Relaxed structures from a DFT study of these cases, among others:
- the etch reaction ZrF4(s) + 2 Hacac(g) → ZrF2(acac)2(g) + 2 HF(g) of bulk ZrF4 (C2/c)
- a top Zr atom (originally bonded to 6 F) carrying 1 acac (the surface has 1 F fewer) on β-ZrF4(100)
- the reaction Zr(acac)* + F* + Sn(acac)2(g) → Zr(acac)2* + SnF(acac)(g) at a top Zr atom (originally bonded to 6 F) on β-ZrF4(100)
- the reaction Zr* + 4 F* + 2 Hacac(g) → Zr vacancy + ZrF2(acac)2(g) + 2 HF(g) at a top Zr atom (originally bonded to 6 F) on β-ZrF4(100)
- the reaction Zr* + 4 F* + 2 Sn(acac)2(g) → Zr vacancy + ZrF2(acac)2(g) + 2 SnF(acac)(g) at a top Zr atom (originally bonded to 6 F) on β-ZrF4(100)
- the reaction Zr(acac)* + F* + Hacac(g) → Zr(acac)2* + HF(g) at a top Zr atom (originally bonded to 6 F) on β-ZrF4(100)
- the reaction Zr(acac)2* + 2 F* → Zr vacancy + ZrF2(acac)2(g) at a top Zr atom (originally bonded to 6 F) on β-ZrF4(100)
- the reaction Zr* + 4 F* → Zr vacancy + ZrF4(g) at a top Zr atom (originally bonded to 6 F) on β-ZrF4(100)

They can include metastable forms and reference structures, such as a clean host or a free molecule. Learned potentials proposed many of the starting structures, and made any amorphous part.

A slab (C10F126H14O4Zr32), relaxed in r2SCAN+rVV10 with the first 54 atoms held:
186
Lattice="12.5928 0 0 3.1541 12.1914 0 0 0 32.5" pbc="T T F"
F 8.293 0.229 6.013
F 3.203 1.425 6
F 3.574 6.325 6.014
F 11.076 7.521 6
F 10.513 4.226 6.604
F 6.764 6.041 6.618
F 5.794 10.322 6.604
F 14.638 12.137 6.618
F 1.495 4.386 6.896
F 9.369 10.482 6.896
F 5.878 0.895 7.079
F 13.751 6.991 7.079
F 4.005 3.724 7.285
F 11.879 9.819 7.285
Zr 4.113 1.719 7.613
Zr 2.83 5.574 7.57
Zr 11.987 7.815 7.613
Zr 10.704 11.67 7.57
F 10.845 2.102 8.087
F 6.126 8.197 8.088
F 8.74 5.354 8.188
F 4.021 11.45 8.188
F 11.486 5.972 8.32
F 6.767 12.068 8.32
F 4.787 5.819 8.4
F 12.66 11.915 8.4
Zr 11.532 0.152 8.48
Zr 10.416 4.125 8.471
Zr 6.812 6.248 8.48
Zr 5.697 10.221 8.471
F 7.436 0.999 9.049
F 2.662 2.151 9
F 2.717 7.094 9.049
F 10.536 8.247 9.001
F 0.376 1.393 9.327
F 5.309 2.244 9.284
F 8.855 3.015 9.265
F 12.305 3.808 9.312
F 6.688 4.335 9.289
F 8.249 7.488 9.327
F 13.182 8.34 9.285
F 4.135 9.111 9.265
F 7.586 9.904 9.312
F 14.561 10.431 9.289
F 2.225 4.56 9.396
F 10.1 10.656 9.396
F 10.72 0.757 10.428
Zr 7.088 2.545 10.386
Zr 1.327 2.974 10.4
F 10.132 5.055 10.414
F 6.001 6.853 10.428
Zr 2.369 8.641 10.386
Zr 9.201 9.069 10.4
F 5.413 11.15 10.414
F 6.226 0.953 11.444
F 9.705 7.286 11.438
F 1.831 1.192 11.452
F 8.644 1.645 11.501
F 3.089 3.337 11.499
F 5.623 3.488 11.542
F 8.025 4.054 11.472
F 13.39 4.653 11.533
F 14.078 7.066 11.472
F 3.916 7.733 11.483
F 10.981 9.432 11.47
F 13.49 9.574 11.548
F 3.306 10.145 11.471
F 12.283 2.461 11.56
F 7.558 8.553 11.55
F 8.681 10.731 11.557
Zr 9.379 5.39 12.344
Zr 4.667 11.487 12.348
F 12.218 0.096 12.367
Zr 10.609 1.466 12.374
F 10.293 3.488 12.376
F 7.486 6.191 12.381
Zr 5.883 7.562 12.361
F 5.566 9.583 12.372
F 5.091 5.687 12.748
F 11.391 5.68 12.772
F 6.673 11.785 12.77
F 12.977 11.784 12.783
F 4.621 1.791 13.115
F 2.691 5.168 13.12
F 10.578 11.293 13.104
Zr 4.312 3.817 13.168
Zr 13.396 5.974 13.169
F 12.478 7.88 13.206
Zr 12.164 9.905 13.152
Zr 8.691 12.097 13.165
F 9.381 6.759 13.929
F 1.512 0.651 13.977
F 6.909 1.247 14.033
F 9.317 1.815 14.009
F 13.114 4.035 14.015
F 2.163 7.305 14.037
F 4.553 7.881 13.97
F 7.075 8.03 14.039
F 10.476 8.951 13.966
F 14.116 9.736 14.039
F 3.935 10.421 14.044
F 11.823 1.875 14.064
F 2.703 2.82 14.074
F 6.235 3.632 14.068
F 8.672 4.325 14.058
F 8.348 10.205 14.077
F 4.822 0.267 15.098
Zr 0.987 2.315 15.142
F 4.174 4.627 15.092
F 12.692 6.233 15.131
Zr 8.836 8.408 15.118
Zr 3.08 8.82 15.117
F 12.01 10.624 15.092
Zr 7.843 2.747 15.17
F 8.016 6.75 16.057
F 12.756 0.689 16.213
F 8.262 0.904 16.224
F 1.923 3.899 16.234
F 10.493 7.553 16.153
F 13.863 8.335 16.207
F 4.873 9.162 16.161
F 9.751 9.998 16.228
F 2.589 1.434 16.281
F 6.094 2.229 16.28
F 9.569 3.083 16.316
F 3.489 7.066 16.262
F 12.184 3.106 16.414
F 7.404 4.293 16.454
F 7.479 9.132 16.503
F 2.73 10.309 16.487
Zr 4.508 1.135 17.045
Zr 3.386 5.133 17.036
Zr 12.347 7.209 17.041
Zr 11.216 11.2 17.03
F 6.868 11.417 17.148
F 13.267 11.455 17.128
F 5.384 5.555 17.205
F 11.334 5.413 17.311
F 4.082 3.18 17.384
F 14.072 6.051 17.39
F 11.864 9.237 17.443
F 9.373 12.168 17.432
F 10.81 1.426 17.894
Zr 7.43 5.87 17.915
Zr 5.967 9.673 17.88
F 4.58 11.27 17.927
Zr 15.173 11.89 17.886
Zr 10.811 3.497 18.038
F 6.282 7.65 18.141
F 9.088 4.626 18.284
F 8.729 7.133 18.576
F 4.245 1.085 18.925
F 3.389 5.24 18.939
F 12.353 7.25 18.946
F 11.343 11.413 18.912
O 12.642 3.702 18.979
O 4.281 9.069 19.02
O 0.285 0.975 19.241
O 14.64 10.621 19.346
F 6.709 5.179 19.541
F 6.905 10.021 19.503
F 10.287 3.048 19.819
H 13.87 5.759 20.039
C 13.327 3.709 20.06
C 3.908 8.485 20.087
C 1.08 1.251 20.21
H 4.907 6.618 20.195
H 12.258 9.556 20.179
C 14.351 9.734 20.246
H 5.79 12.025 20.353
C 1.314 2.562 20.613
C 2.629 8.724 20.625
C 13.487 5.023 20.744
C 4.837 7.544 20.772
H 5.84 7.973 20.803
C 1.74 0.115 20.915
C 13.021 9.871 20.895
H 4.232 11.441 20.944
H 12.497 5.37 21.052
H 12.816 10.917 21.125
H 1.96 2.704 21.467
H 2.319 8.105 21.454
H 1.548 4.953 21.61
H 4.497 7.303 21.776
H 12.943 9.252 21.785
H 2.051 0.389 21.92

A slab (C10F126H14O4Zr32), relaxed in r2SCAN+rVV10 with the first 54 atoms held:
186
Lattice="12.5928 0 0 3.1541 12.1914 0 0 0 32.5" pbc="T T F"
F 8.293 0.229 6.013
F 3.203 1.425 6
F 3.574 6.325 6.014
F 11.076 7.521 6
F 10.513 4.226 6.604
F 6.764 6.041 6.618
F 5.794 10.322 6.604
F 14.638 12.137 6.618
F 1.495 4.386 6.896
F 9.369 10.482 6.896
F 5.878 0.895 7.079
F 13.751 6.991 7.079
F 4.005 3.724 7.285
F 11.879 9.819 7.285
Zr 4.113 1.719 7.613
Zr 2.83 5.574 7.57
Zr 11.987 7.815 7.613
Zr 10.704 11.67 7.57
F 10.845 2.102 8.087
F 6.126 8.197 8.088
F 8.74 5.354 8.188
F 4.021 11.45 8.188
F 11.486 5.972 8.32
F 6.767 12.068 8.32
F 4.787 5.819 8.4
F 12.66 11.915 8.4
Zr 11.532 0.152 8.48
Zr 10.416 4.125 8.471
Zr 6.812 6.248 8.48
Zr 5.697 10.221 8.471
F 7.436 0.999 9.049
F 2.662 2.151 9
F 2.717 7.094 9.049
F 10.536 8.247 9.001
F 0.376 1.393 9.327
F 5.309 2.244 9.284
F 8.855 3.015 9.265
F 12.305 3.808 9.312
F 6.688 4.335 9.289
F 8.249 7.488 9.327
F 13.182 8.34 9.285
F 4.135 9.111 9.265
F 7.586 9.904 9.312
F 14.561 10.431 9.289
F 2.225 4.56 9.396
F 10.1 10.656 9.396
F 10.72 0.757 10.428
Zr 7.088 2.545 10.386
Zr 1.327 2.974 10.4
F 10.132 5.055 10.414
F 6.001 6.853 10.428
Zr 2.369 8.641 10.386
Zr 9.201 9.069 10.4
F 5.413 11.15 10.414
F 6.21 0.956 11.443
F 1.83 1.195 11.445
F 9.712 7.283 11.445
F 8.641 1.647 11.506
F 3.093 3.336 11.501
F 8.027 4.053 11.465
F 13.398 4.648 11.538
F 14.089 7.058 11.455
F 3.921 7.732 11.482
F 10.96 9.436 11.496
F 13.486 9.585 11.54
F 3.308 10.145 11.463
F 8.67 10.746 11.531
F 12.276 2.465 11.559
F 5.622 3.472 11.56
F 7.572 8.551 11.567
Zr 9.383 5.39 12.34
Zr 4.664 11.485 12.343
F 12.211 0.093 12.358
Zr 10.614 1.465 12.372
F 10.287 3.487 12.394
F 7.497 6.193 12.365
Zr 5.879 7.562 12.366
F 5.58 9.582 12.362
F 5.107 5.681 12.761
F 11.39 5.678 12.779
F 6.672 11.781 12.773
F 12.958 11.793 12.77
F 2.709 5.195 13.112
F 12.478 7.881 13.145
F 10.559 11.262 13.134
F 4.616 1.787 13.173
Zr 4.297 3.82 13.177
Zr 13.407 5.986 13.165
Zr 12.179 9.909 13.168
Zr 8.682 12.08 13.153
F 1.514 0.66 13.957
F 6.932 1.252 13.961
F 9.326 1.812 14.021
F 13.123 4.071 14.039
F 8.621 4.328 14.043
F 9.38 6.748 13.956
F 2.157 7.336 14.033
F 4.556 7.894 13.966
F 10.541 8.922 14.049
F 14.103 9.74 14.033
F 8.36 10.129 14.011
F 3.937 10.424 14.007
F 11.826 1.863 14.067
F 2.68 2.859 14.071
F 6.221 3.644 14.076
F 7.074 7.965 14.07
F 4.895 0.167 15.103
Zr 7.809 2.716 15.115
F 4.18 4.65 15.119
F 12.689 6.305 15.113
Zr 8.843 8.405 15.111
Zr 3.095 8.857 15.148
F 12.03 10.676 15.108
Zr 0.979 2.295 15.162
F 4.883 9.203 16.149
F 8.264 0.936 16.242
F 2.669 1.475 16.208
F 6.068 2.176 16.192
F 9.502 3.226 16.235
F 8.042 6.752 16.163
F 3.477 7.052 16.232
F 10.441 7.532 16.238
F 13.901 8.366 16.244
F 9.736 10.006 16.229
F 0.295 0.696 16.287
F 1.913 3.895 16.286
F 12.176 3.156 16.358
F 7.443 9.143 16.446
F 2.718 10.448 16.36
F 7.298 4.226 16.518
Zr 4.506 1.116 17.049
Zr 3.345 5.143 17.049
Zr 12.354 7.235 17.02
Zr 11.215 11.21 17.055
F 11.488 5.373 17.216
F 6.786 11.457 17.179
F 5.371 5.757 17.29
F 13.235 11.471 17.269
F 4.157 3.228 17.351
F 14.074 6.082 17.429
F 11.862 9.241 17.395
F 9.371 12.17 17.452
F 10.936 1.509 17.682
Zr 10.719 3.522 17.918
Zr 7.327 5.757 17.884
Zr 6.019 9.577 17.936
Zr 15.171 11.867 18.012
F 9.25 5.23 18.154
F 4.533 11.008 18.156
F 7.174 7.671 18.459
F 4.725 8.37 18.678
O 0.632 1.182 18.932
F 4.286 1.166 18.931
F 3.354 5.173 18.946
F 12.215 7.23 18.924
O 14.93 9.989 18.934
F 11.247 11.294 18.952
F 9.389 2.935 19.166
O 12.141 3.686 19.311
F 6.864 4.978 19.542
H 2.144 7.483 19.487
F 6.875 10.135 19.546
O 11.027 0.118 19.805
C 14.469 9.529 20.039
C 1.184 1.384 20.056
C 13.008 3.732 20.271
H 13.177 5.83 20.325
H 5.843 12.09 20.255
C 2.226 8.12 20.365
C 1.217 2.667 20.635
H 3.278 8.09 20.659
C 13.565 11.672 20.732
C 1.799 0.239 20.789
H 4.253 11.591 20.811
C 13.719 10.304 20.922
H 8.776 0.772 20.994
C 13.048 5.01 21.03
H 14.204 7.735 21.175
H 1.845 2.805 21.502
H 12.081 5.17 21.515
C 9.55 0.315 21.615
H 2.078 0.51 21.804
H 13.842 5.018 21.772
H 13.259 9.832 21.777
H 10.14 1.134 22.033
H 12.244 11.928 22.411

A slab (C10F126H14O4Zr32), relaxed in r2SCAN+rVV10 with the first 54 atoms held:
186
Lattice="12.5928 0 0 3.1541 12.1914 0 0 0 32.5" pbc="T T F"
F 8.293 0.229 6.013
F 3.203 1.425 6
F 3.574 6.325 6.014
F 11.076 7.521 6
F 10.513 4.226 6.604
F 6.764 6.041 6.618
F 5.794 10.322 6.604
F 14.638 12.137 6.618
F 1.495 4.386 6.896
F 9.369 10.482 6.896
F 5.878 0.895 7.079
F 13.751 6.991 7.079
F 4.005 3.724 7.285
F 11.879 9.819 7.285
Zr 4.113 1.719 7.613
Zr 2.83 5.574 7.57
Zr 11.987 7.815 7.613
Zr 10.704 11.67 7.57
F 10.845 2.102 8.087
F 6.126 8.197 8.088
F 8.74 5.354 8.188
F 4.021 11.45 8.188
F 11.486 5.972 8.32
F 6.767 12.068 8.32
F 4.787 5.819 8.4
F 12.66 11.915 8.4
Zr 11.532 0.152 8.48
Zr 10.416 4.125 8.471
Zr 6.812 6.248 8.48
Zr 5.697 10.221 8.471
F 7.436 0.999 9.049
F 2.662 2.151 9
F 2.717 7.094 9.049
F 10.536 8.247 9.001
F 0.376 1.393 9.327
F 5.309 2.244 9.284
F 8.855 3.015 9.265
F 12.305 3.808 9.312
F 6.688 4.335 9.289
F 8.249 7.488 9.327
F 13.182 8.34 9.285
F 4.135 9.111 9.265
F 7.586 9.904 9.312
F 14.561 10.431 9.289
F 2.225 4.56 9.396
F 10.1 10.656 9.396
F 10.72 0.757 10.428
Zr 7.088 2.545 10.386
Zr 1.327 2.974 10.4
F 10.132 5.055 10.414
F 6.001 6.853 10.428
Zr 2.369 8.641 10.386
Zr 9.201 9.069 10.4
F 5.413 11.15 10.414
F 6.216 0.954 11.445
F 9.719 7.288 11.438
F 1.826 1.193 11.461
F 8.644 1.646 11.493
F 3.095 3.328 11.486
F 5.617 3.479 11.543
F 8.025 4.056 11.468
F 14.092 7.059 11.476
F 3.918 7.741 11.483
F 10.968 9.445 11.482
F 13.481 9.576 11.53
F 3.3 10.158 11.463
F 8.673 10.742 11.543
F 12.281 2.458 11.56
F 13.395 4.638 11.556
F 7.573 8.549 11.564
Zr 9.385 5.398 12.339
F 5.577 9.582 12.348
Zr 4.664 11.483 12.344
F 12.214 0.101 12.392
Zr 10.615 1.467 12.372
F 10.291 3.487 12.376
F 7.493 6.195 12.375
Zr 5.881 7.562 12.371
F 5.093 5.685 12.745
F 11.395 5.672 12.78
F 6.664 11.785 12.782
F 12.966 11.783 12.757
F 4.616 1.786 13.148
F 2.699 5.175 13.102
F 10.569 11.278 13.141
Zr 4.297 3.815 13.156
Zr 13.404 5.98 13.185
F 12.483 7.879 13.169
Zr 12.176 9.905 13.154
Zr 8.682 12.081 13.159
F 9.384 6.763 13.943
F 1.499 0.641 14.002
F 6.906 1.254 13.98
F 9.306 1.795 13.98
F 6.232 3.65 14.043
F 8.652 4.333 14.029
F 4.549 7.9 13.97
F 10.513 8.944 14.001
F 14.131 9.722 14
F 8.348 10.165 14.039
F 3.965 10.421 14.018
F 11.828 1.906 14.089
F 2.679 2.821 14.058
F 13.133 4.065 14.092
F 2.152 7.292 14.088
F 7.07 8.001 14.064
F 4.861 0.203 15.11
Zr 7.813 2.737 15.098
F 4.176 4.634 15.076
F 12.632 6.288 15.125
Zr 8.84 8.416 15.13
F 12.074 10.645 15.104
Zr 1.002 2.278 15.178
Zr 3.092 8.869 15.151
F 9.605 3.118 16.147
F 8.05 6.764 16.122
F 8.251 0.956 16.206
F 2.635 1.415 16.248
F 6.075 2.229 16.214
F 10.492 7.601 16.192
F 13.884 8.383 16.228
F 4.893 9.189 16.19
F 9.79 10.032 16.204
F 12.702 0.753 16.318
F 1.969 3.85 16.275
F 3.502 7.095 16.266
F 7.434 4.273 16.44
F 2.75 10.442 16.368
F 12.231 3.185 16.488
F 7.497 9.18 16.503
Zr 3.414 5.164 17.017
Zr 12.366 7.251 17.021
Zr 11.262 11.236 17.021
Zr 4.527 1.12 17.053
F 11.253 5.433 17.217
F 5.425 5.634 17.167
F 6.801 11.446 17.237
F 13.289 11.663 17.151
F 14.059 6.027 17.311
F 4.141 3.209 17.373
F 9.398 12.169 17.408
F 11.901 9.272 17.461
Zr 10.754 3.564 17.852
Zr 7.459 5.761 17.933
Zr 5.984 9.617 17.946
Zr 15.169 11.871 18.091
F 10.776 1.591 18.166
F 4.512 11.135 18.166
F 6.624 7.632 18.252
F 8.929 4.134 18.455
F 9.015 6.673 18.596
O 0.716 1.323 18.759
O 14.603 9.978 18.805
F 4.392 1.147 18.939
F 3.45 5.367 18.904
F 12.333 7.124 18.908
O 4.414 8.729 18.945
F 11.356 11.457 18.902
H 2.592 2.925 18.996
F 11.613 3.869 19.519
F 6.661 5.084 19.526
F 6.889 10.034 19.564
C 1.011 1.827 19.89
C 2.006 2.933 19.905
H 12.251 9.224 19.855
C 14.365 9.357 19.905
H 1.471 3.884 19.984
C 4.007 8.289 20.078
O 14.694 12.106 20.097
H 5.144 6.539 20.417
C 2.709 8.528 20.527
C 13.031 9.546 20.541
H 12.866 10.609 20.713
H 2.675 2.856 20.761
C 4.962 7.5 20.904
H 5.921 8.021 20.954
C 11.948 0.56 21.138
C 0.406 1.447 21.099
H 2.412 8.055 21.451
H 12.941 8.985 21.468
H 4.579 7.323 21.906
H 0.712 1.947 22.006
H 10.135 0.5 22.235
C 11.194 0.282 22.395
H 14.422 11.41 22.635
H 11.564 0.871 23.231

A slab (C10F126H14O4Zr32), relaxed in r2SCAN+rVV10 with the first 54 atoms held:
186
Lattice="12.5928 0 0 3.1541 12.1914 0 0 0 32.5" pbc="T T F"
F 8.293 0.229 6.013
F 3.203 1.425 6
F 3.574 6.325 6.014
F 11.076 7.521 6
F 10.513 4.226 6.604
F 6.764 6.041 6.618
F 5.794 10.322 6.604
F 14.638 12.137 6.618
F 1.495 4.386 6.896
F 9.369 10.482 6.896
F 5.878 0.895 7.079
F 13.751 6.991 7.079
F 4.005 3.724 7.285
F 11.879 9.819 7.285
Zr 4.113 1.719 7.613
Zr 2.83 5.574 7.57
Zr 11.987 7.815 7.613
Zr 10.704 11.67 7.57
F 10.845 2.102 8.087
F 6.126 8.197 8.088
F 8.74 5.354 8.188
F 4.021 11.45 8.188
F 11.486 5.972 8.32
F 6.767 12.068 8.32
F 4.787 5.819 8.4
F 12.66 11.915 8.4
Zr 11.532 0.152 8.48
Zr 10.416 4.125 8.471
Zr 6.812 6.248 8.48
Zr 5.697 10.221 8.471
F 7.436 0.999 9.049
F 2.662 2.151 9
F 2.717 7.094 9.049
F 10.536 8.247 9.001
F 0.376 1.393 9.327
F 5.309 2.244 9.284
F 8.855 3.015 9.265
F 12.305 3.808 9.312
F 6.688 4.335 9.289
F 8.249 7.488 9.327
F 13.182 8.34 9.285
F 4.135 9.111 9.265
F 7.586 9.904 9.312
F 14.561 10.431 9.289
F 2.225 4.56 9.396
F 10.1 10.656 9.396
F 10.72 0.757 10.428
Zr 7.088 2.545 10.386
Zr 1.327 2.974 10.4
F 10.132 5.055 10.414
F 6.001 6.853 10.428
Zr 2.369 8.641 10.386
Zr 9.201 9.069 10.4
F 5.413 11.15 10.414
F 9.712 7.287 11.438
F 6.221 0.956 11.454
F 1.832 1.19 11.452
F 8.644 1.649 11.501
F 3.093 3.327 11.492
F 8.024 4.057 11.464
F 13.389 4.65 11.531
F 14.087 7.066 11.468
F 3.918 7.731 11.489
F 10.971 9.442 11.481
F 13.482 9.587 11.529
F 3.306 10.142 11.472
F 12.284 2.459 11.563
F 5.622 3.48 11.551
F 7.566 8.55 11.555
F 8.684 10.738 11.557
Zr 9.382 5.388 12.332
Zr 4.669 11.486 12.348
F 12.216 0.09 12.367
Zr 10.614 1.467 12.377
F 10.296 3.489 12.376
F 7.493 6.196 12.377
Zr 5.878 7.561 12.364
F 5.575 9.58 12.356
F 5.099 5.687 12.764
F 11.391 5.682 12.764
F 6.676 11.779 12.788
F 12.969 11.791 12.778
F 2.7 5.182 13.088
F 10.574 11.284 13.139
F 4.616 1.786 13.153
Zr 4.298 3.816 13.168
Zr 13.398 5.973 13.169
F 12.488 7.885 13.173
Zr 12.177 9.91 13.152
Zr 8.693 12.095 13.173
F 9.392 6.752 13.93
F 1.508 0.642 13.978
F 6.916 1.261 14.019
F 9.322 1.823 14.007
F 13.13 4.062 14.037
F 8.655 4.334 14.038
F 4.557 7.899 13.99
F 7.076 8.023 14.043
F 10.512 8.934 13.986
F 14.129 9.727 13.997
F 3.965 10.409 14.033
F 11.832 1.864 14.073
F 2.679 2.83 14.063
F 6.219 3.644 14.074
F 2.16 7.298 14.061
F 8.352 10.175 14.057
F 4.877 0.226 15.131
F 4.141 4.627 15.089
F 12.662 6.28 15.116
Zr 8.86 8.392 15.09
Zr 3.064 8.844 15.128
F 12.051 10.625 15.106
Zr 0.984 2.292 15.173
Zr 7.836 2.761 15.152
F 7.981 6.769 16.058
F 8.278 0.905 16.229
F 2.681 1.409 16.234
F 10.447 7.541 16.184
F 13.879 8.369 16.227
F 4.838 9.167 16.235
F 9.743 10.023 16.2
F 0.276 0.71 16.311
F 6.11 2.242 16.269
F 9.543 3.133 16.275
F 1.936 3.843 16.288
F 3.484 7.077 16.277
F 2.709 10.446 16.342
F 12.172 3.173 16.352
F 7.387 4.302 16.455
F 7.505 9.126 16.501
Zr 3.363 5.136 17.036
Zr 12.342 7.222 17.03
Zr 11.213 11.197 17.044
Zr 4.546 1.176 17.059
F 5.37 5.555 17.178
F 6.95 11.413 17.235
F 11.366 5.429 17.283
F 13.238 11.411 17.277
F 4.121 3.2 17.397
F 14.062 6.048 17.351
F 11.833 9.218 17.402
F 6.243 0.012 17.457
F 10.892 1.483 17.716
Zr 6.058 9.685 17.82
Zr 7.351 5.902 17.913
Zr 10.768 3.512 17.977
F 4.583 11.04 18.025
Zr 15.152 11.859 18.002
F 9.113 4.825 18.203
F 5.993 7.693 18.174
F 8.461 7.327 18.595
F 4.27 1.114 18.938
F 3.346 5.228 18.935
F 12.393 7.255 18.934
O 15.153 9.948 18.932
F 11.235 11.27 18.944
O 0.598 1.069 19.003
O 12.508 3.72 19.032
F 6.7 5.129 19.519
H 2.363 7.402 19.451
F 10.04 2.984 19.663
F 6.49 9.882 19.657
O 14.086 12.164 19.779
C 14.691 9.432 20.019
C 1.089 1.299 20.159
C 13.099 3.709 20.172
H 13.645 5.731 20.303
C 2.562 8.048 20.306
H 3.648 8.057 20.447
H 5.761 12.049 20.45
C 1.109 2.579 20.716
C 13.568 11.471 20.718
C 1.665 0.152 20.919
C 13.116 4.998 20.912
C 13.858 10.117 20.893
H 4.151 11.482 20.864
H 12.094 5.369 21.021
H 8.576 0.213 21.092
H 2.093 7.632 21.193
C 9.503 0.016 21.637
H 1.587 2.693 21.678
H 13.452 9.595 21.747
H 9.936 0.986 21.884
H 13.593 4.909 21.886
H 1.858 0.403 21.959
H 12.429 11.639 22.535
